Relaxed point defects in Bi2MgO5 (Pbca)

Each is one defect in a periodic cell, named by the atoms that it adds and removes. Nearby atoms may have rearranged, and its site needn't be the most stable one. Unless it was free, the lattice is the bulk crystal's, which may come from another functional.

One Mg vacancy (Bi32Mg15O80, charge -2), loosely relaxed in r2SCAN:
127
Lattice="-11.0113 0 0 -5.5056 0 10.1222 0 16.0309 0" pbc="T T T"
O -9.231 2.212 0.044
O -4.587 10.22 0.005
O -3.728 2.206 0.054
O -1.759 8.866 0.123
O -6.55 0.824 0.169
O -1.04 0.832 0.18
O -7.231 8.842 0.187
Bi -7.686 6.994 1.179
Bi -2.112 7.052 1.16
Bi -11.615 14.993 1.196
Bi -6.121 14.981 1.189
Mg -7.948 1.63 1.44
Bi -10.4 3.988 1.388
Bi -4.842 4.03 1.37
Mg -5.812 9.617 1.44
Bi -8.947 11.952 1.422
Bi -3.354 11.973 1.365
Mg -2.457 1.609 1.454
O -8.414 5.124 1.887
O -2.858 5.16 1.914
O -10.891 13.17 1.944
O -5.354 13.156 1.904
O -12.002 2.708 2.314
O -6.48 2.752 2.282
O -11.499 7.749 2.283
O -6.02 7.816 2.276
O -7.273 10.717 2.303
O -7.706 15.909 2.312
O -2.202 15.884 2.325
O -1.867 10.791 2.379
O -9.235 2.716 2.739
O -3.739 2.734 2.736
O -4.554 10.713 2.722
O -10.457 15.866 2.745
O -4.971 15.872 2.737
O -8.734 7.78 2.832
O -3.276 7.826 2.776
O -9.863 10.944 3.038
O -2.671 13.204 3.12
O -7.999 13.259 3.082
O -11.121 5.046 3.217
O -5.637 5.136 3.15
Mg -10.711 1.607 3.602
Mg -5.212 1.622 3.581
Mg -8.574 9.593 3.641
Mg -3.042 9.62 3.58
Bi -7.632 3.994 3.662
Bi -2.123 3.996 3.681
Bi -11.669 11.936 3.691
Bi -6.134 11.988 3.651
Bi -10.449 6.974 3.883
Bi -4.903 6.993 3.875
Bi -8.831 15.008 3.869
Bi -3.368 15.009 3.877
O -9.286 0.844 4.877
O -3.789 0.856 4.868
O -9.981 8.801 4.916
O -4.469 8.848 4.885
O -11.971 2.208 5.016
O -6.481 2.215 4.989
O -12.802 10.183 5.023
O -7.276 10.209 5.012
O -9.253 5.803 5.125
O -3.744 5.809 5.137
O -9.998 13.852 5.123
O -6.538 7.173 5.224
O -4.541 13.865 5.157
O -12.729 15.217 5.233
O -12.073 7.163 5.263
O -7.211 15.226 5.254
Bi -13.169 1.032 6.238
Bi -7.66 1.044 6.244
Bi -6.105 9.035 6.245
Bi -11.619 9.034 6.265
Bi -10.381 4.039 6.425
Bi -4.877 4.028 6.432
Bi -14.395 12.047 6.428
Bi -8.861 12.042 6.427
Mg -13.471 6.394 6.532
Mg -7.963 6.409 6.496
Mg -11.311 14.418 6.498
Mg -5.825 14.402 6.559
O -13.915 2.868 6.983
O -8.401 2.886 6.968
O -10.821 10.873 6.963
O -5.344 10.862 7.001
O -7.746 8.186 7.327
O -12.787 13.312 7.347
O -11.54 0.177 7.356
O -6.036 0.183 7.37
O -11.995 5.277 7.378
O -6.487 5.291 7.351
O -13.226 8.147 7.407
O -7.277 13.291 7.393
O -14.301 0.175 7.816
O -8.784 0.184 7.827
O -14.749 5.272 7.822
O -9.24 5.291 7.81
O -10.486 8.169 7.828
O -4.964 8.174 7.799
O -10.034 13.306 7.794
O -4.524 13.262 7.847
O -13.49 10.816 8.051
O -11.157 2.871 8.209
O -5.663 2.873 8.205
O -8.108 10.864 8.182
Mg -10.713 6.394 8.682
Mg -5.197 6.412 8.667
Bi -11.634 12.023 8.72
Mg -14.079 14.41 8.66
Mg -8.563 14.408 8.662
Bi -13.131 4.024 8.762
Bi -7.623 4.064 8.757
Bi -6.127 11.951 8.792
Bi -10.421 1.026 8.945
Bi -4.915 1.03 8.948
Bi -8.867 9.027 8.941
Bi -14.364 9.079 8.941
O -14.793 7.185 9.923
O -15.484 15.203 9.944
O -9.981 15.204 9.945
O -6.481 5.799 10.034
O -9.312 7.139 9.962
O -15.469 10.399 10.034
O -12.783 13.841 10.033
O -12.006 5.803 10.067
O -7.297 13.841 10.079

One Mg vacancy (Bi32Mg15O80, charge -1, atomic moments summing to 0.9 μB), loosely relaxed in r2SCAN:
127
Lattice="-11.0113 0 0 -5.5056 0 10.1222 0 16.0309 0" pbc="T T T"
O -9.233 2.218 0.038
O -4.562 10.236 0.002
O -3.782 2.16 0.082
O -1.742 8.879 0.124
O -7.459 13.708 0.078
O -6.616 0.753 0.151
O -1.049 0.84 0.169
O -7.194 8.845 0.187
Bi -7.668 6.989 1.191
Bi -2.1 7.054 1.16
Bi -6.166 14.946 1.208
Bi -11.616 15.01 1.178
Mg -7.964 1.621 1.44
Bi -10.41 3.982 1.39
Bi -4.846 4.021 1.367
Mg -5.784 9.619 1.436
Bi -3.346 11.966 1.355
Mg -2.465 1.61 1.456
Bi -8.897 12 1.483
O -8.423 5.125 1.879
O -2.857 5.163 1.904
O -5.346 13.145 1.911
O -10.823 13.168 1.92
O -12.009 2.702 2.317
O -6.485 2.742 2.265
O -11.491 7.761 2.284
O -6.022 7.84 2.295
O -7.251 10.759 2.268
O -1.845 10.783 2.349
O -7.734 15.902 2.331
O -2.235 15.86 2.29
O -9.242 2.708 2.74
O -3.745 2.734 2.741
O -4.536 10.718 2.737
O -4.995 15.854 2.732
O -8.729 7.781 2.828
O -3.274 7.831 2.762
O -10.493 15.863 2.759
O -5.647 5.146 3.135
O -9.826 10.972 3.076
O -2.644 13.193 3.12
O -7.985 13.264 3.091
O -11.125 5.046 3.216
Mg -10.725 1.617 3.608
Mg -5.223 1.614 3.574
Mg -8.559 9.577 3.649
Mg -3.022 9.613 3.575
Bi -7.636 3.985 3.653
Bi -2.132 4 3.676
Bi -11.674 11.926 3.678
Bi -6.094 11.986 3.675
Bi -10.444 6.966 3.876
Bi -4.889 6.987 3.869
Bi -8.862 15.023 3.889
Bi -3.377 14.998 3.867
O -9.322 0.839 4.902
O -3.807 0.834 4.863
O -9.971 8.802 4.911
O -4.427 8.834 4.903
O -11.996 2.204 5.019
O -6.506 2.199 4.977
O -12.764 10.206 4.995
O -7.229 10.203 4.975
O -9.248 5.802 5.123
O -3.732 5.8 5.125
O -10.048 13.82 5.076
O -4.574 13.839 5.12
O -12.07 7.173 5.25
O -6.509 7.178 5.236
O -12.756 15.198 5.236
O -7.25 15.212 5.273
Bi -13.19 1.026 6.238
Bi -6.072 9.043 6.241
Bi -7.68 1.047 6.255
Bi -11.612 9.031 6.254
Bi -10.38 4.026 6.438
Bi -4.886 4.04 6.438
Bi -8.852 12.036 6.405
Bi -14.382 12.077 6.428
Mg -13.458 6.386 6.521
Mg -7.958 6.416 6.492
Mg -11.321 14.411 6.493
Mg -5.825 14.415 6.546
O -13.943 2.857 6.995
O -8.404 2.886 6.985
O -10.813 10.88 6.951
O -5.326 10.893 6.976
O -11.556 0.165 7.346
O -7.727 8.201 7.312
O -6.045 0.19 7.363
O -11.99 5.274 7.377
O -6.489 5.307 7.363
O -13.217 8.144 7.393
O -12.782 13.335 7.405
O -7.27 13.292 7.388
O -14.314 0.16 7.817
O -8.8 0.176 7.845
O -14.751 5.291 7.818
O -9.24 5.296 7.808
O -10.477 8.185 7.828
O -10.022 13.294 7.758
O -4.525 13.278 7.841
O -4.971 8.248 7.869
O -13.447 10.797 8.016
O -11.18 2.849 8.212
O -5.674 2.886 8.207
O -8.107 10.874 8.163
Mg -10.709 6.403 8.678
Mg -5.185 6.439 8.675
Bi -11.601 11.998 8.702
Mg -14.089 14.404 8.694
Mg -8.574 14.396 8.658
Bi -13.138 4.025 8.755
Bi -7.623 4.079 8.761
Bi -6.141 11.979 8.771
Bi -4.92 1.047 8.935
Bi -8.843 9.031 8.936
Bi -14.307 9.089 8.947
Bi -10.455 0.996 8.951
O -14.781 7.227 9.937
O -10.073 15.12 9.908
O -15.486 15.229 9.949
O -6.466 5.807 10.036
O -9.297 7.153 9.954
O -11.997 5.81 10.069
O -15.321 10.542 10.082
O -7.285 13.826 10.074

One Bi vacancy (Bi31Mg16O80, charge +1), loosely relaxed in r2SCAN:
127
Lattice="-11.0113 0 0 -5.5056 0 10.1222 0 16.0309 0" pbc="T T T"
O -1.093 0.814 0.147
O -6.334 5.731 0.071
O -9.919 10.166 0.129
O -4.465 10.224 0.075
O -6.643 0.762 0.162
O -3.892 2.191 0.215
O -7.119 8.789 0.183
O -1.665 8.867 0.185
Bi -2.125 7.001 1.127
Bi -7.608 6.948 1.194
Bi -11.605 15.003 1.169
Bi -6.143 14.979 1.204
Bi -4.916 3.979 1.323
Mg -8.084 1.611 1.404
Mg -2.485 1.552 1.435
Bi -8.875 11.987 1.418
Bi -3.358 11.977 1.416
Mg -11.247 9.581 1.495
Mg -5.753 9.6 1.474
O -8.468 5.17 1.896
O -2.911 5.168 1.913
O -10.85 13.195 1.963
O -5.334 13.177 1.965
O -6.523 2.755 2.164
O -2.298 15.784 2.241
O -12.124 2.681 2.285
O -11.458 7.689 2.272
O -5.981 7.796 2.349
O -7.254 10.729 2.308
O -1.736 10.716 2.319
O -7.777 15.867 2.294
O -5.02 15.923 2.739
O -10.521 15.956 2.726
O -8.762 7.8 2.758
O -3.219 7.807 2.751
O -10.01 10.711 2.82
O -4.503 10.707 2.794
O -9.12 2.611 2.904
O -3.83 2.852 2.904
O -5.797 5.064 3.25
O -2.634 13.128 3.228
O -8.105 13.186 3.193
Mg -10.783 1.768 3.541
Bi -7.766 4.001 3.473
Bi -2.106 3.985 3.509
Mg -5.333 1.663 3.624
Mg -8.521 9.575 3.616
Mg -3.012 9.596 3.618
Bi -11.635 11.995 3.715
Bi -6.129 11.983 3.708
O -11.267 4.935 3.897
Bi -10.352 6.861 3.866
Bi -4.823 6.894 3.857
Bi -8.926 15.048 3.859
Bi -3.413 15.009 3.851
O -8.799 5.455 4.834
O -3.351 5.478 4.805
O -3.929 0.853 4.879
O -6.759 2.496 4.874
O -9.812 8.648 4.946
O -4.304 8.681 4.941
O -7.162 10.116 4.946
O -9.52 0.803 4.983
O -12.23 2.457 4.958
O -12.702 10.185 4.972
O -10.085 13.852 5.097
O -4.593 13.867 5.116
O -12.77 15.31 5.184
O -7.263 15.363 5.201
O -6.344 7.071 5.32
O -11.95 7.191 5.261
Bi -13.313 1.075 6.223
Bi -7.835 1.113 6.244
Bi -11.534 9.037 6.238
Bi -6.008 9.01 6.253
Bi -4.936 3.995 6.435
Mg -13.378 6.35 6.45
Bi -14.391 12.097 6.429
Bi -8.875 12.115 6.407
Bi -10.463 4 6.535
Mg -7.88 6.341 6.474
Mg -11.333 14.527 6.488
Mg -5.816 14.555 6.517
O -10.809 10.91 6.925
O -5.319 10.904 6.928
O -14.018 2.866 7.065
O -8.494 2.879 7.1
O -11.627 0.301 7.312
O -6.117 0.345 7.302
O -13.191 8.179 7.33
O -7.689 8.175 7.321
O -12.002 5.305 7.446
O -6.472 5.284 7.396
O -12.769 13.366 7.36
O -7.261 13.373 7.354
O -14.439 0.124 7.721
O -14.766 5.352 7.655
O -9.236 5.362 7.735
O -4.52 13.338 7.801
O -10.018 13.353 7.769
O -8.879 0.208 7.863
O -10.46 8.228 7.858
O -4.947 8.231 7.89
O -5.711 2.94 8.201
O -13.574 10.902 8.183
O -8.083 10.915 8.158
O -11.244 2.932 8.355
Mg -10.701 6.416 8.68
Mg -5.145 6.404 8.678
Bi -11.624 12.083 8.708
Bi -6.128 12.082 8.711
Mg -14.076 14.454 8.681
Mg -8.58 14.456 8.69
Bi -13.298 4.055 8.817
Bi -7.58 4.118 8.825
Bi -4.945 1.096 8.94
Bi -14.267 9.039 8.945
Bi -8.8 9.073 8.915
Bi -10.511 1.039 8.974
O -14.669 7.133 9.88
O -9.278 7.223 9.944
O -15.491 15.247 9.94
O -10.034 15.197 9.945
O -14.607 2.23 9.966
O -6.522 5.848 9.975
O -7.268 13.814 10.046
O -12.82 13.787 10.086

One Bi vacancy (Bi31Mg16O80, charge -1), loosely relaxed in r2SCAN:
127
Lattice="-11.0113 0 0 -5.5056 0 10.1222 0 16.0309 0" pbc="T T T"
O -6.396 5.764 0.03
O -6.616 0.767 0.147
O -9.973 10.193 0.097
O -4.519 10.232 0.08
O -1.025 0.837 0.177
O -3.838 2.171 0.166
O -7.173 8.783 0.218
O -1.702 8.897 0.176
Bi -2.146 7.01 1.111
Bi -7.663 6.923 1.238
Bi -11.586 15.005 1.156
Bi -6.122 14.99 1.186
Bi -4.948 3.998 1.344
Mg -8.028 1.644 1.398
Mg -2.463 1.568 1.433
Bi -8.88 12.01 1.385
Bi -3.366 11.954 1.412
Mg -11.26 9.584 1.485
Mg -5.784 9.582 1.485
O -8.484 5.175 1.926
O -2.877 5.176 1.895
O -10.873 13.157 1.913
O -5.336 13.151 1.924
O -6.474 2.735 2.24
O -2.283 15.782 2.226
O -12.096 2.704 2.266
O -11.489 7.712 2.253
O -1.739 10.697 2.342
O -7.262 10.752 2.296
O -7.75 15.865 2.289
O -6.046 7.83 2.395
O -3.255 7.854 2.699
O -4.992 15.872 2.745
O -9.126 2.536 2.797
O -8.827 7.853 2.783
O -10.01 10.74 2.773
O -4.509 10.709 2.807
O -10.54 15.879 2.773
O -3.779 2.826 2.866
O -5.635 5.121 3.158
O -2.613 13.118 3.199
O -8.116 13.186 3.157
Mg -10.741 1.745 3.487
Bi -2.085 3.996 3.503
Mg -5.276 1.625 3.605
Bi -7.842 3.933 3.586
Mg -8.545 9.613 3.615
Mg -3.011 9.595 3.638
Bi -11.625 12.008 3.698
Bi -6.137 11.999 3.691
Bi -4.804 6.886 3.829
Bi -10.433 6.983 3.942
Bi -3.369 14.99 3.858
Bi -8.885 15.052 3.881
O -11.345 5.008 3.979
O -3.845 0.82 4.848
O -3.329 5.477 4.812
O -12.172 2.402 4.919
O -4.287 8.659 4.947
O -9.97 8.87 4.913
O -7.144 10.115 4.923
O -9.427 0.799 4.971
O -6.499 2.209 5.043
O -9.182 5.84 5.14
O -12.819 10.297 5.054
O -10.059 13.829 5.101
O -4.551 13.84 5.119
O -12.118 7.359 5.198
O -12.728 15.267 5.188
O -6.342 7.05 5.329
O -7.256 15.24 5.25
Bi -13.246 1.07 6.207
Bi -6.007 8.987 6.233
Bi -7.727 1.066 6.263
Bi -11.613 9.113 6.267
Bi -4.946 3.979 6.377
Mg -13.395 6.361 6.422
Bi -14.38 12.063 6.446
Bi -8.887 12.109 6.412
Bi -10.401 4.091 6.46
Mg -11.315 14.495 6.488
Mg -5.797 14.481 6.527
Mg -7.908 6.389 6.558
O -5.329 10.877 6.938
O -13.996 2.869 6.992
O -8.449 2.871 7.047
O -10.84 10.946 6.969
O -11.587 0.267 7.304
O -7.712 8.222 7.321
O -6.123 0.186 7.427
O -6.485 5.246 7.381
O -11.971 5.343 7.382
O -13.22 8.178 7.367
O -7.262 13.321 7.354
O -12.766 13.353 7.367
O -14.76 5.341 7.641
O -14.394 0.111 7.692
O -10.481 8.232 7.83
O -4.523 13.312 7.829
O -10.012 13.353 7.778
O -8.853 0.202 7.853
O -9.218 5.317 7.858
O -4.969 8.213 7.885
O -5.685 2.868 8.122
O -13.565 10.887 8.213
O -8.131 10.934 8.195
O -11.244 2.919 8.289
Mg -10.719 6.422 8.688
Mg -5.143 6.374 8.659
Bi -6.136 12.049 8.722
Bi -11.624 12.099 8.746
Mg -14.069 14.447 8.668
Mg -8.556 14.457 8.675
Bi -7.589 4.041 8.802
Bi -13.26 4.054 8.769
Bi -4.894 1.074 8.925
Bi -8.843 9.087 8.917
Bi -10.484 1.058 8.952
Bi -14.297 9.024 8.974
O -14.534 2.218 9.904
O -6.583 5.885 9.906
O -14.735 7.149 9.91
O -10.026 15.187 9.921
O -9.326 7.259 9.954
O -7.254 13.82 10.031
O -15.444 15.238 9.958
O -12.814 13.801 10.077

One Bi vacancy (Bi31Mg16O80, charge -3), loosely relaxed in r2SCAN:
127
Lattice="-11.0113 0 0 -5.5056 0 10.1222 0 16.0309 0" pbc="T T T"
O -3.682 2.188 0.017
O -10.05 10.238 0.07
O -4.562 10.261 0.059
O -6.499 0.815 0.203
O -1.002 0.825 0.165
O -7.246 8.85 0.214
O -1.751 8.892 0.205
Bi -11.568 15.014 1.149
Bi -7.694 6.941 1.206
Bi -2.166 6.975 1.179
Bi -6.085 14.999 1.173
Mg -7.984 1.639 1.416
Bi -4.884 3.999 1.373
Bi -8.894 11.997 1.384
Bi -3.385 11.998 1.394
Mg -2.447 1.598 1.461
Mg -11.315 9.608 1.468
Mg -5.815 9.609 1.457
O -8.422 5.132 1.823
O -2.871 5.143 1.895
O -10.875 13.138 1.891
O -5.37 13.134 1.904
O -7.757 15.814 2.246
O -2.291 15.752 2.19
O -6.477 2.75 2.256
O -11.572 7.829 2.3
O -7.277 10.74 2.317
O -1.768 10.737 2.322
O -12.081 2.564 2.424
O -6.101 7.876 2.356
O -3.791 2.715 2.685
O -3.313 7.852 2.747
O -9.078 2.47 2.829
O -8.85 7.831 2.761
O -10.025 10.738 2.759
O -4.524 10.737 2.754
O -10.524 15.818 2.8
O -5.008 15.824 2.806
O -5.619 5.168 3.122
O -8.115 13.149 3.163
O -2.627 13.124 3.197
O -11.178 5.098 3.379
Mg -10.688 1.684 3.534
Bi -7.833 3.944 3.541
Mg -5.225 1.641 3.568
Bi -2.024 3.932 3.626
Mg -8.569 9.588 3.611
Mg -3.055 9.615 3.612
Bi -11.643 12.006 3.691
Bi -6.149 11.992 3.688
Bi -10.452 6.919 3.893
Bi -4.926 6.981 3.873
Bi -8.845 15.022 3.891
Bi -3.322 15.022 3.884
O -3.702 0.892 4.807
O -10.005 8.841 4.868
O -4.487 8.874 4.873
O -9.368 0.738 4.987
O -6.452 2.192 5.025
O -7.299 10.227 5
O -12.811 10.254 5.015
O -10.025 13.797 5.112
O -11.823 2.227 5.154
O -9.243 5.875 5.225
O -3.788 5.9 5.207
O -6.563 7.218 5.249
O -12.108 7.252 5.248
O -4.498 13.861 5.152
O -12.685 15.227 5.214
O -7.192 15.211 5.225
Bi -7.665 1.056 6.249
Bi -11.611 9.058 6.233
Bi -6.104 9.052 6.24
Bi -13.127 1.066 6.252
Bi -4.863 4.042 6.376
Bi -10.378 4.058 6.448
Bi -14.4 12.056 6.433
Bi -8.888 12.055 6.425
Mg -13.441 6.404 6.546
Mg -11.289 14.444 6.5
Mg -5.79 14.453 6.531
Mg -7.928 6.402 6.566
O -13.919 2.873 6.992
O -8.426 2.851 7.032
O -10.871 10.908 6.957
O -5.378 10.909 6.957
O -6.45 5.272 7.34
O -12.773 13.308 7.334
O -7.268 13.307 7.348
O -6.084 0.163 7.413
O -11.972 5.301 7.379
O -13.246 8.226 7.375
O -7.748 8.23 7.365
O -11.602 0.12 7.45
O -14.374 0.115 7.673
O -8.811 0.151 7.804
O -14.733 5.278 7.813
O -10.496 8.221 7.834
O -4.986 8.216 7.83
O -10.021 13.314 7.806
O -4.519 13.306 7.83
O -9.198 5.288 7.885
O -5.668 2.852 8.111
O -11.197 2.849 8.217
O -13.631 10.914 8.226
O -8.136 10.918 8.226
Mg -14.043 14.449 8.635
Mg -10.698 6.405 8.666
Mg -5.162 6.392 8.67
Bi -11.643 12.068 8.74
Bi -6.141 12.056 8.749
Mg -8.547 14.428 8.66
Bi -13.195 4.011 8.813
Bi -7.557 4.045 8.803
Bi -10.399 1.04 8.935
Bi -4.873 1.078 8.914
Bi -14.358 9.056 8.967
Bi -8.867 9.067 8.961
O -14.498 2.181 9.913
O -6.62 5.933 9.881
O -14.818 7.222 9.938
O -15.426 15.222 9.94
O -11.99 5.862 10.036
O -9.358 7.256 9.992
O -12.765 13.827 10.026
O -7.233 13.827 10.018
O -9.953 15.179 9.95

One Bi vacancy (Bi31Mg16O80, charge -5), loosely relaxed in r2SCAN:
127
Lattice="-11.0113 0 0 -5.5056 0 10.1222 0 16.0309 0" pbc="T T T"
O -4.419 14.183 0.025
O -1.031 0.797 0.12
O -9.211 2.125 0.103
O -3.343 2.65 0.072
O -10.053 10.215 0.083
O -4.54 10.223 0.053
O -7.363 13.664 0.051
O -6.518 0.597 0.185
O -7.239 8.906 0.2
O -1.737 8.86 0.186
Bi -4.839 3.769 1.143
Bi -6.002 14.932 1.116
Bi -7.676 7.011 1.183
Bi -2.168 6.972 1.178
Bi -11.579 15.001 1.162
Bi -10.341 3.967 1.311
Mg -7.884 1.452 1.406
Mg -2.399 1.641 1.404
Bi -8.858 11.992 1.433
Bi -3.525 12.156 1.375
Mg -11.353 9.644 1.476
Mg -5.805 9.646 1.473
O -2.972 5.164 1.831
O -8.393 5.155 1.898
O -10.842 13.172 1.939
O -5.476 13.114 2.129
O -11.957 2.75 2.215
O -2.25 15.839 2.206
O -6.504 2.605 2.321
O -6.072 7.866 2.302
O -1.796 10.786 2.293
O -7.738 15.689 2.283
O -11.598 7.875 2.354
O -7.286 10.693 2.38
O -9.25 2.726 2.715
O -8.849 7.852 2.715
O -3.342 7.853 2.714
O -10.499 15.867 2.734
O -3.73 2.635 2.756
O -10.074 10.713 2.784
O -4.561 10.742 2.778
O -4.94 15.83 2.777
O -11.207 5.177 3.014
O -2.622 13.205 3.118
O -5.716 5.136 3.211
O -8.189 13.006 3.301
Mg -10.719 1.63 3.565
Mg -5.243 1.588 3.631
Bi -2.157 3.952 3.622
Mg -8.601 9.597 3.611
Mg -3.081 9.629 3.56
Bi -7.617 3.931 3.675
Bi -11.689 12.003 3.67
Bi -6.159 11.939 3.813
Bi -10.432 6.928 3.877
Bi -4.948 6.941 3.853
Bi -8.837 14.976 3.855
Bi -3.322 15.052 3.899
O -9.302 0.832 4.799
O -12.147 2.25 4.777
O -9.963 8.795 4.894
O -4.491 8.811 4.861
O -3.871 0.84 4.962
O -6.571 2.137 5.042
O -9.202 5.752 5.015
O -12.807 10.204 4.953
O -3.698 5.832 5.076
O -7.371 10.174 5.05
O -10.051 13.925 5.137
O -12.069 7.212 5.23
O -6.594 7.222 5.21
O -4.468 13.832 5.167
O -7.154 15.185 5.155
O -12.709 15.261 5.197
Bi -13.186 1.103 6.223
Bi -6.116 9.035 6.233
Bi -11.607 9.073 6.218
Bi -7.751 0.917 6.279
Bi -8.933 12.072 6.33
Bi -4.857 4.088 6.422
Mg -8.001 6.317 6.493
Mg -13.456 6.425 6.497
Bi -14.27 12.19 6.49
Mg -5.798 14.437 6.502
Mg -10.782 14.997 6.672
O -10.885 10.917 6.913
O -5.302 10.91 6.859
O -13.841 2.958 7.029
Bi -10.55 3.556 6.966
O -11.438 0.782 7.144
O -8.403 2.732 7.131
O -6.453 5.328 7.274
O -13.27 8.26 7.321
O -7.234 13.23 7.276
O -6.102 0.127 7.439
O -12.056 5.322 7.393
O -7.728 8.127 7.382
O -12.719 13.493 7.449
O -8.979 15.795 7.431
O -14.805 5.434 7.717
O -9.974 13.316 7.713
O -14.314 0.151 7.791
O -9.251 5.179 7.826
O -10.5 8.191 7.8
O -5.014 8.29 7.865
O -4.497 13.329 7.859
O -8.128 10.855 8.112
O -5.549 2.883 8.219
O -13.596 10.969 8.271
Mg -10.692 6.36 8.601
Mg -5.257 6.462 8.598
Bi -6.127 12.006 8.667
Mg -8.561 14.409 8.693
Bi -7.61 3.957 8.815
Bi -11.558 12.239 8.775
Mg -14.019 14.465 8.754
Bi -4.874 1.024 8.914
O -11.24 3.301 8.939
Bi -13.22 4.207 8.88
Bi -14.342 9.112 8.941
Bi -8.866 9.052 8.927
O -14.778 7.22 9.893
O -9.288 7.187 9.893
O -11.991 5.921 10.035
O -7.137 13.809 9.954
O -15.423 15.227 9.987
O -6.427 5.882 10.072

One Bi vacancy (Bi31Mg16O80, charge -2, atomic moments summing to 0.9 μB), loosely relaxed in r2SCAN:
127
Lattice="-11.0113 0 0 -5.5056 0 10.1222 0 16.0309 0" pbc="T T T"
O -3.772 2.184 0.079
O -10.011 10.208 0.096
O -4.546 10.25 0.075
O -6.562 0.789 0.169
O -1.021 0.82 0.159
O -7.206 8.808 0.219
O -1.729 8.894 0.198
Bi -2.168 6.995 1.146
Bi -11.576 15.003 1.146
Bi -7.679 6.931 1.233
Bi -6.103 14.993 1.173
Mg -8.009 1.639 1.391
Mg -2.469 1.567 1.432
Bi -4.924 4.014 1.355
Bi -8.889 11.999 1.375
Bi -3.372 11.968 1.401
Mg -11.287 9.584 1.486
Mg -5.8 9.596 1.476
O -8.49 5.176 1.909
O -2.875 5.162 1.914
O -10.883 13.136 1.885
O -5.351 13.136 1.899
O -6.486 2.752 2.231
O -2.286 15.757 2.203
O -12.079 2.612 2.311
O -11.516 7.74 2.271
O -7.271 10.749 2.305
O -1.75 10.708 2.341
O -7.746 15.844 2.269
O -6.076 7.859 2.387
O -3.799 2.745 2.746
O -3.286 7.868 2.719
O -9.104 2.5 2.796
O -8.832 7.852 2.789
O -10.016 10.742 2.765
O -4.517 10.726 2.782
O -10.53 15.832 2.784
O -4.997 15.837 2.77
O -5.644 5.158 3.119
O -8.115 13.167 3.149
O -2.621 13.114 3.198
Mg -10.709 1.698 3.494
Bi -2.053 3.918 3.55
Mg -5.256 1.618 3.576
Bi -7.835 3.927 3.562
Mg -8.555 9.615 3.618
Mg -3.033 9.614 3.635
Bi -11.631 12.007 3.694
Bi -6.142 12.003 3.685
O -11.247 5.031 3.796
Bi -4.86 6.943 3.862
Bi -10.434 6.969 3.938
Bi -8.859 15.031 3.884
Bi -3.342 14.999 3.871
O -3.763 0.856 4.814
O -4.385 8.782 4.919
O -9.992 8.882 4.895
O -9.392 0.766 4.971
O -6.472 2.195 5.019
O -11.98 2.28 5.018
O -3.567 5.723 4.991
O -7.214 10.181 4.964
O -12.816 10.292 5.045
O -10.031 13.808 5.108
O -4.525 13.845 5.132
O -9.21 5.896 5.229
O -12.113 7.325 5.226
O -12.705 15.232 5.2
O -7.218 15.227 5.233
O -6.436 7.13 5.312
Bi -13.179 1.06 6.22
Bi -7.694 1.063 6.25
Bi -6.048 9.026 6.241
Bi -11.615 9.099 6.26
Bi -4.907 4.018 6.374
Bi -10.381 4.113 6.425
Bi -14.39 12.053 6.448
Bi -8.885 12.078 6.423
Mg -13.428 6.4 6.489
Mg -11.303 14.454 6.49
Mg -5.794 14.463 6.525
Mg -7.905 6.408 6.589
O -13.948 2.883 6.957
O -8.426 2.872 7.02
O -10.853 10.932 6.977
O -5.352 10.895 6.962
O -7.733 8.244 7.346
O -7.264 13.312 7.347
O -11.602 0.17 7.38
O -6.105 0.171 7.414
O -11.97 5.334 7.375
O -6.466 5.26 7.376
O -13.237 8.211 7.376
O -12.77 13.325 7.354
O -14.385 0.118 7.675
O -14.747 5.309 7.73
O -8.832 0.185 7.822
O -10.491 8.229 7.837
O -10.016 13.334 7.791
O -4.523 13.314 7.831
O -9.209 5.3 7.888
O -4.978 8.21 7.866
O -5.672 2.855 8.106
O -11.233 2.869 8.213
O -13.597 10.903 8.234
O -8.138 10.938 8.228
Mg -14.053 14.453 8.646
Mg -10.714 6.415 8.684
Mg -5.153 6.378 8.681
Bi -6.14 12.061 8.745
Mg -8.554 14.448 8.66
Bi -13.221 4.019 8.771
Bi -7.578 4.033 8.803
Bi -11.633 12.085 8.752
Bi -10.449 1.049 8.933
Bi -4.889 1.071 8.914
Bi -8.859 9.083 8.944
Bi -14.33 9.038 8.977
O -14.514 2.2 9.89
O -6.612 5.903 9.902
O -14.774 7.183 9.932
O -15.429 15.235 9.949
O -9.988 15.189 9.931
O -9.35 7.262 9.977
O -12.794 13.817 10.05
O -7.243 13.828 10.011
O -11.941 5.799 10.116
